Relaxed structures from a DFT study of P on Si's site next to interstitial O in SiC (P63mc); 4H polytype, on the hexagonal site of Si

They can include metastable forms, forms that only their symmetry keeps from distorting, and reference structures, such as a clean host or a free molecule. Many lattices were held, and may come from another functional. Learned potentials proposed many of the starting structures, and made any amorphous part.

A supercell with the defect (80 C, 1 O, 1 P and 79 Si atoms, net moment 1 μB), relaxed in HSE06:
161
Lattice="-6.1558 10.6622 0 7.6948 -2.6655 -10.0772 -12.3116 -5.3311 0" pbc="T T T"
Si -6.145 -5.329 -10.067
Si -7.687 -2.656 -10.071
Si -1.542 -2.668 -10.07
Si 1.54 -2.672 -10.064
Si 4.623 -2.666 -10.069
Si -0.005 0.002 -10.063
Si 3.084 0.003 -10.064
Si 1.541 2.668 -10.069
C -4.545 2.705 -8.378
C -6.149 -5.33 -8.181
C -3.069 -5.339 -8.189
C -4.62 -2.654 -8.189
C -1.541 -2.667 -8.182
C 1.537 -2.67 -8.179
C 4.622 -2.667 -8.183
C -7.69 -2.65 -8.184
C -9.23 0.003 -8.189
C -6.162 -0.001 -8.249
C -3.089 0.008 -8.183
C -0.006 0.002 -8.178
C 3.079 0.002 -8.178
C -10.761 2.664 -8.193
C -7.7 2.661 -8.249
C -1.539 2.671 -8.189
C 1.54 2.669 -8.182
C -6.155 5.317 -8.184
C -3.075 5.328 -8.19
C 0.003 5.331 -8.189
P -6.116 1.799 -8.108
Si -4.61 -6.223 -7.561
Si -3.08 -3.556 -7.562
Si -0.004 -3.563 -7.555
Si -6.155 -3.548 -7.56
Si -7.693 -0.876 -7.554
Si -4.627 -0.874 -7.553
Si -1.548 -0.887 -7.554
Si 1.534 -0.89 -7.555
Si 4.619 -0.889 -7.558
Si -9.226 1.773 -7.557
Si -3.094 1.793 -7.569
Si -0.004 1.78 -7.556
Si 3.078 1.782 -7.558
Si -7.688 4.428 -7.553
Si -4.611 4.421 -7.57
Si -1.538 4.442 -7.557
Si 1.539 4.445 -7.557
Si -3.078 7.102 -7.56
Si 0.005 7.107 -7.561
O -5.728 2.021 -6.58
C -7.699 -6.223 -5.667
C -9.241 -3.556 -5.665
C -6.16 -3.553 -5.668
C -3.085 -3.557 -5.666
C -10.773 -0.887 -5.662
C -7.698 -0.89 -5.658
C -4.636 -0.876 -5.658
C -1.553 -0.888 -5.659
C 1.528 -0.894 -5.664
C -12.316 1.774 -5.667
C -9.239 1.777 -5.66
C -3.103 1.79 -5.652
C -0.009 1.778 -5.66
C -10.774 4.439 -5.668
C -7.694 4.421 -5.659
C -4.62 4.415 -5.655
C -1.54 4.442 -5.661
C -6.166 7.096 -5.662
C -3.086 7.099 -5.666
C -6.195 1.756 -5.279
Si -6.157 -5.332 -5.052
Si 3.07 -0.003 -5.051
Si -1.545 7.992 -5.052
Si -7.701 -2.668 -5.047
Si -4.622 -2.662 -5.047
Si -1.545 -2.668 -5.041
Si -9.236 0.001 -5.033
Si -3.09 0.01 -5.035
Si -0.009 -0.001 -5.042
Si -10.779 2.664 -5.047
Si -1.547 2.669 -5.034
Si 1.534 2.667 -5.042
Si -9.234 5.326 -5.047
Si -6.154 5.317 -5.037
Si -3.082 5.322 -5.038
Si 0 5.331 -5.042
Si -4.626 7.989 -5.048
Si -6.172 -0.062 -4.937
Si -7.757 2.684 -4.939
Si -4.596 2.679 -4.903
C -9.24 -5.333 -3.167
C -10.771 -2.663 -3.154
C -7.695 -2.661 -3.161
C -4.617 -2.656 -3.161
C -12.308 -0.001 -3.153
C -0.006 -0.001 -3.154
C -13.854 2.662 -3.167
C -10.768 2.663 -3.161
C -12.307 5.334 -3.167
C -9.226 5.326 -3.161
C -7.698 7.995 -3.151
C -4.625 7.99 -3.162
C -9.232 0 -3.143
C -6.159 -0.022 -3.074
C -3.082 0.005 -3.143
C -7.715 2.673 -3.075
C -1.536 2.669 -3.14
C -6.154 5.324 -3.144
C -3.076 5.329 -3.146
C -4.582 2.685 -3.045
Si -7.7 -4.437 -2.553
Si -12.308 3.548 -2.553
Si -10.754 6.23 -2.554
Si -10.778 -4.44 -2.534
Si -12.306 -1.776 -2.518
Si -9.232 -1.778 -2.52
Si -6.156 -1.795 -2.491
Si -3.077 -1.774 -2.52
Si -13.848 0.886 -2.531
Si -10.772 0.89 -2.519
Si -7.702 0.884 -2.483
Si -4.61 0.889 -2.48
Si -1.538 0.892 -2.515
Si -15.398 3.549 -2.548
Si -9.249 3.563 -2.492
Si -6.153 3.559 -2.481
Si -3.054 3.568 -2.472
Si -7.692 6.218 -2.52
Si -4.615 6.217 -2.519
Si -6.157 8.884 -2.525
C -15.405 3.544 -0.662
C -12.299 3.547 -0.672
C -13.85 6.233 -0.672
C -10.737 6.24 -0.682
C -10.775 -4.438 -0.645
C -12.304 -1.774 -0.621
C -9.229 -1.777 -0.622
C -6.153 -1.787 -0.604
C -13.845 0.885 -0.642
C -10.769 0.891 -0.622
C -7.696 0.887 -0.598
C -4.613 0.887 -0.594
C -1.535 0.892 -0.618
C -9.24 3.561 -0.604
C -6.156 3.557 -0.595
C -3.061 3.564 -0.589
C -7.688 6.22 -0.623
C -4.614 6.217 -0.621
C -9.23 8.89 -0.623
C -6.155 8.885 -0.628
Si -13.853 2.674 -0.067
Si -15.384 5.323 -0.068
Si -12.28 5.348 -0.136
Si -10.768 -2.669 -0.006
Si -7.695 -2.673 -0.004
Si -12.311 0.004 -0.005
Si 0.006 0 -0.008
Si -10.779 2.668 -0.003
Si -9.232 5.339 -0.004
Si -10.765 7.993 -0.004
Si -7.694 7.997 -0.003
Si -4.619 7.995 -0.011
